Relaxed structures from a DFT study of PF2 adsorbed on Rh(211)

They can include metastable forms and reference structures, such as a clean host or a free molecule. Learned potentials proposed many of the starting structures, and made any amorphous part.

A slab (F2PRh72), relaxed in rev-vdW-DF2 with the first 36 atoms held:
75
Lattice="10.4379 0 0 -2.0876 10.227 0 0 0 25" pbc="T T F"
Rh 9.394 0.852 6
Rh 7.307 2.557 6
Rh 5.219 4.261 6
Rh 3.131 5.966 6
Rh 1.044 7.67 6
Rh -1.044 9.375 6
Rh 3.479 0 6.778
Rh 1.392 1.704 6.778
Rh -0.696 3.409 6.778
Rh 7.654 5.114 6.778
Rh 5.567 6.818 6.778
Rh 3.479 8.523 6.778
Rh 5.915 0.852 7.556
Rh 3.827 2.557 7.556
Rh 1.74 4.261 7.556
Rh -0.348 5.966 7.556
Rh 8.002 7.67 7.556
Rh 5.915 9.375 7.556
Rh 0 0 8.334
Rh 8.35 1.704 8.334
Rh 6.263 3.409 8.334
Rh 4.175 5.114 8.334
Rh 2.088 6.818 8.334
Rh 0 8.523 8.334
Rh 2.436 0.852 9.112
Rh 0.348 2.557 9.112
Rh 8.698 4.261 9.112
Rh 6.611 5.966 9.112
Rh 4.523 7.67 9.112
Rh 2.436 9.375 9.112
Rh 6.959 0 9.89
Rh 4.871 1.704 9.89
Rh 2.783 3.409 9.89
Rh 0.696 5.114 9.89
Rh -1.392 6.818 9.89
Rh 6.959 8.523 9.89
Rh 9.384 0.838 10.656
Rh 7.295 2.543 10.66
Rh 5.207 4.248 10.656
Rh 3.119 5.951 10.656
Rh 1.033 7.657 10.657
Rh -1.056 9.359 10.656
Rh 1.377 1.679 11.4
Rh 9.727 3.386 11.397
Rh 7.635 5.094 11.397
Rh 5.545 6.798 11.4
Rh 3.461 8.502 11.404
Rh 1.376 10.205 11.404
Rh 5.917 0.855 12.18
Rh 3.831 2.555 12.185
Rh 1.743 4.254 12.184
Rh -0.349 5.965 12.179
Rh 7.994 7.672 12.184
Rh 5.912 9.378 12.185
Rh 8.35 1.705 13.031
Rh 6.264 3.408 13.032
Rh 4.174 5.104 13.038
Rh 2.087 6.818 13.041
Rh 0 8.521 13.041
Rh 8.341 10.224 13.038
Rh 2.413 0.84 13.694
Rh 0.34 2.547 13.695
Rh 8.695 4.257 13.695
Rh 6.603 5.956 13.695
Rh 4.516 7.646 13.694
Rh 2.421 9.357 13.703
Rh 2.745 3.369 14.423
Rh 0.661 5.07 14.416
Rh 9.011 6.776 14.416
Rh 6.927 8.477 14.423
Rh 4.818 1.691 14.485
Rh 4.869 10.173 14.484
P 6.07 1.042 16.168
F 6.921 2.084 17.018
F 5.442 0.274 17.413

A slab (F2PRh72), relaxed in rev-vdW-DF2 with the first 36 atoms held:
75
Lattice="10.4379 0 0 -2.0876 10.227 0 0 0 25" pbc="T T F"
Rh 9.394 0.852 6
Rh 7.307 2.557 6
Rh 5.219 4.261 6
Rh 3.131 5.966 6
Rh 1.044 7.67 6
Rh -1.044 9.375 6
Rh 3.479 0 6.778
Rh 1.392 1.704 6.778
Rh -0.696 3.409 6.778
Rh 7.654 5.114 6.778
Rh 5.567 6.818 6.778
Rh 3.479 8.523 6.778
Rh 5.915 0.852 7.556
Rh 3.827 2.557 7.556
Rh 1.74 4.261 7.556
Rh -0.348 5.966 7.556
Rh 8.002 7.67 7.556
Rh 5.915 9.375 7.556
Rh 0 0 8.334
Rh 8.35 1.704 8.334
Rh 6.263 3.409 8.334
Rh 4.175 5.114 8.334
Rh 2.088 6.818 8.334
Rh 0 8.523 8.334
Rh 2.436 0.852 9.112
Rh 0.348 2.557 9.112
Rh 8.698 4.261 9.112
Rh 6.611 5.966 9.112
Rh 4.523 7.67 9.112
Rh 2.436 9.375 9.112
Rh 6.959 0 9.89
Rh 4.871 1.704 9.89
Rh 2.783 3.409 9.89
Rh 0.696 5.114 9.89
Rh -1.392 6.818 9.89
Rh 6.959 8.523 9.89
Rh 9.383 0.838 10.66
Rh 7.294 2.544 10.656
Rh 5.206 4.247 10.656
Rh 3.12 5.952 10.658
Rh 1.032 7.655 10.656
Rh -1.054 9.36 10.656
Rh 1.376 1.681 11.397
Rh 9.722 3.389 11.397
Rh 7.632 5.094 11.4
Rh 5.548 6.798 11.404
Rh 3.463 8.5 11.404
Rh 1.377 10.201 11.4
Rh 5.918 0.851 12.184
Rh 3.83 2.55 12.183
Rh 1.739 4.26 12.179
Rh -0.355 5.968 12.183
Rh 8 7.673 12.185
Rh 5.917 9.377 12.18
Rh 0 0 13.032
Rh 8.351 1.704 13.031
Rh 6.261 3.4 13.037
Rh 4.174 5.114 13.042
Rh 2.088 6.817 13.042
Rh -0.008 8.519 13.037
Rh 2.428 0.843 13.695
Rh 0.344 2.552 13.695
Rh 8.691 4.252 13.695
Rh 6.603 5.942 13.694
Rh 4.509 7.653 13.703
Rh 2.413 9.363 13.694
Rh 4.833 1.665 14.423
Rh 2.749 3.366 14.416
Rh 0.661 5.071 14.416
Rh 9.015 6.773 14.423
Rh 6.958 8.47 14.484
Rh 4.819 10.215 14.483
P 6.102 9.604 16.158
F 9.056 0.438 16.967
F 5.499 8.865 17.433

A slab (F2PRh72), relaxed in rev-vdW-DF2 with the first 36 atoms held:
75
Lattice="10.4379 0 0 -2.0876 10.227 0 0 0 25" pbc="T T F"
Rh 9.394 0.852 6
Rh 7.307 2.557 6
Rh 5.219 4.261 6
Rh 3.131 5.966 6
Rh 1.044 7.67 6
Rh -1.044 9.375 6
Rh 3.479 0 6.778
Rh 1.392 1.704 6.778
Rh -0.696 3.409 6.778
Rh 7.654 5.114 6.778
Rh 5.567 6.818 6.778
Rh 3.479 8.523 6.778
Rh 5.915 0.852 7.556
Rh 3.827 2.557 7.556
Rh 1.74 4.261 7.556
Rh -0.348 5.966 7.556
Rh 8.002 7.67 7.556
Rh 5.915 9.375 7.556
Rh 0 0 8.334
Rh 8.35 1.704 8.334
Rh 6.263 3.409 8.334
Rh 4.175 5.114 8.334
Rh 2.088 6.818 8.334
Rh 0 8.523 8.334
Rh 2.436 0.852 9.112
Rh 0.348 2.557 9.112
Rh 8.698 4.261 9.112
Rh 6.611 5.966 9.112
Rh 4.523 7.67 9.112
Rh 2.436 9.375 9.112
Rh 6.959 0 9.89
Rh 4.871 1.704 9.89
Rh 2.783 3.409 9.89
Rh 0.696 5.114 9.89
Rh -1.392 6.818 9.89
Rh 6.959 8.523 9.89
Rh 5.209 4.251 10.648
Rh -1.052 9.363 10.648
Rh 9.379 0.837 10.655
Rh 7.294 2.539 10.655
Rh 3.112 5.952 10.662
Rh 1.034 7.649 10.661
Rh 1.373 1.682 11.395
Rh 9.72 3.382 11.403
Rh 7.636 5.09 11.395
Rh 5.547 6.795 11.392
Rh 3.453 8.49 11.409
Rh 1.373 10.203 11.392
Rh 5.913 0.849 12.177
Rh 3.824 2.562 12.174
Rh 1.738 4.254 12.181
Rh -0.354 5.963 12.181
Rh 8.009 7.669 12.174
Rh 5.912 9.372 12.177
Rh 8.351 1.706 13.035
Rh 6.245 3.407 13.026
Rh 4.189 5.112 13.022
Rh -0.004 8.536 13.022
Rh 8.352 10.21 13.026
Rh 2.122 6.86 13.173
Rh 2.424 0.85 13.693
Rh 0.334 2.513 13.694
Rh 8.658 4.239 13.694
Rh 6.611 5.954 13.693
Rh 4.57 7.685 13.71
Rh 2.44 9.424 13.71
Rh 4.837 1.685 14.415
Rh 2.749 3.357 14.417
Rh 9.002 6.774 14.417
Rh 6.946 8.485 14.415
Rh 4.857 10.21 14.421
Rh 0.603 5 14.482
P 1.878 6.566 15.337
F 3.117 6.232 16.289
F 1.3 7.713 16.288

A slab (F2PRh72), relaxed in rev-vdW-DF2 with the first 36 atoms held:
75
Lattice="10.4379 0 0 -2.0876 10.227 0 0 0 25" pbc="T T F"
Rh 9.394 0.852 6
Rh 7.307 2.557 6
Rh 5.219 4.261 6
Rh 3.131 5.966 6
Rh 1.044 7.67 6
Rh -1.044 9.375 6
Rh 3.479 0 6.778
Rh 1.392 1.704 6.778
Rh -0.696 3.409 6.778
Rh 7.654 5.114 6.778
Rh 5.567 6.818 6.778
Rh 3.479 8.523 6.778
Rh 5.915 0.852 7.556
Rh 3.827 2.557 7.556
Rh 1.74 4.261 7.556
Rh -0.348 5.966 7.556
Rh 8.002 7.67 7.556
Rh 5.915 9.375 7.556
Rh 0 0 8.334
Rh 8.35 1.704 8.334
Rh 6.263 3.409 8.334
Rh 4.175 5.114 8.334
Rh 2.088 6.818 8.334
Rh 0 8.523 8.334
Rh 2.436 0.852 9.112
Rh 0.348 2.557 9.112
Rh 8.698 4.261 9.112
Rh 6.611 5.966 9.112
Rh 4.523 7.67 9.112
Rh 2.436 9.375 9.112
Rh 6.959 0 9.89
Rh 4.871 1.704 9.89
Rh 2.783 3.409 9.89
Rh 0.696 5.114 9.89
Rh -1.392 6.818 9.89
Rh 6.959 8.523 9.89
Rh 9.381 0.838 10.656
Rh 7.295 2.543 10.658
Rh 5.207 4.246 10.656
Rh 3.121 5.951 10.656
Rh 1.032 7.656 10.66
Rh -1.056 9.362 10.656
Rh 1.37 1.685 11.4
Rh 9.723 3.389 11.404
Rh 7.638 5.091 11.404
Rh 5.552 6.792 11.4
Rh 3.464 8.499 11.397
Rh 1.372 10.208 11.397
Rh 5.914 0.851 12.179
Rh 3.819 2.559 12.184
Rh 1.737 4.264 12.185
Rh -0.346 5.969 12.18
Rh 8.006 7.668 12.185
Rh 5.918 9.367 12.184
Rh 8.349 1.705 13.041
Rh 6.263 3.408 13.041
Rh 4.166 5.11 13.038
Rh 2.087 6.819 13.031
Rh 0.001 8.522 13.031
Rh 8.349 10.218 13.038
Rh 2.428 0.843 13.695
Rh 0.34 2.532 13.695
Rh 8.684 4.244 13.703
Rh 6.588 5.954 13.695
Rh 4.515 7.661 13.695
Rh 2.432 9.371 13.695
Rh 4.836 1.662 14.416
Rh 2.752 3.363 14.423
Rh 6.92 8.483 14.423
Rh 4.836 10.184 14.416
Rh 0.694 5.06 14.485
Rh 8.994 6.806 14.485
P -0.173 6.181 16.162
F 0.689 7.235 16.986
F -0.784 5.432 17.427

A slab (F2PRh72), relaxed in rev-vdW-DF2 with the first 36 atoms held:
75
Lattice="10.4379 0 0 -2.0876 10.227 0 0 0 25" pbc="T T F"
Rh 9.394 0.852 6
Rh 7.307 2.557 6
Rh 5.219 4.261 6
Rh 3.131 5.966 6
Rh 1.044 7.67 6
Rh -1.044 9.375 6
Rh 3.479 0 6.778
Rh 1.392 1.704 6.778
Rh -0.696 3.409 6.778
Rh 7.654 5.114 6.778
Rh 5.567 6.818 6.778
Rh 3.479 8.523 6.778
Rh 5.915 0.852 7.556
Rh 3.827 2.557 7.556
Rh 1.74 4.261 7.556
Rh -0.348 5.966 7.556
Rh 8.002 7.67 7.556
Rh 5.915 9.375 7.556
Rh 0 0 8.334
Rh 8.35 1.704 8.334
Rh 6.263 3.409 8.334
Rh 4.175 5.114 8.334
Rh 2.088 6.818 8.334
Rh 0 8.523 8.334
Rh 2.436 0.852 9.112
Rh 0.348 2.557 9.112
Rh 8.698 4.261 9.112
Rh 6.611 5.966 9.112
Rh 4.523 7.67 9.112
Rh 2.436 9.375 9.112
Rh 6.959 0 9.89
Rh 4.871 1.704 9.89
Rh 2.783 3.409 9.89
Rh 0.696 5.114 9.89
Rh -1.392 6.818 9.89
Rh 6.959 8.523 9.89
Rh -1.059 9.361 10.642
Rh 9.379 0.837 10.651
Rh 7.29 2.541 10.652
Rh 5.204 4.251 10.656
Rh 3.111 5.96 10.672
Rh 1.036 7.652 10.652
Rh 1.371 1.678 11.386
Rh 9.721 3.381 11.397
Rh 7.633 5.088 11.4
Rh 5.548 6.795 11.398
Rh 3.454 8.491 11.412
Rh 1.372 10.198 11.389
Rh 5.914 0.85 12.173
Rh 3.821 2.558 12.17
Rh 1.738 4.259 12.174
Rh -0.35 5.954 12.176
Rh 8.009 7.662 12.181
Rh 5.917 9.366 12.18
Rh 8.342 1.703 13.024
Rh 6.255 3.418 13.039
Rh 4.156 5.123 13.036
Rh -0.001 8.538 13.008
Rh 8.35 10.212 13.03
Rh 2.085 6.854 13.245
Rh 2.427 0.861 13.682
Rh 0.327 2.491 13.68
Rh 8.665 4.237 13.691
Rh 6.607 5.955 13.698
Rh 4.553 7.66 13.713
Rh 2.464 9.435 13.704
Rh 4.846 1.696 14.412
Rh 2.737 3.358 14.406
Rh 0.624 4.963 14.412
Rh 6.941 8.479 14.421
Rh 4.869 10.201 14.418
Rh -1.37 6.795 14.475
P 0.791 7.302 15.122
F 0.896 8.742 15.906
F 1.399 6.595 16.475
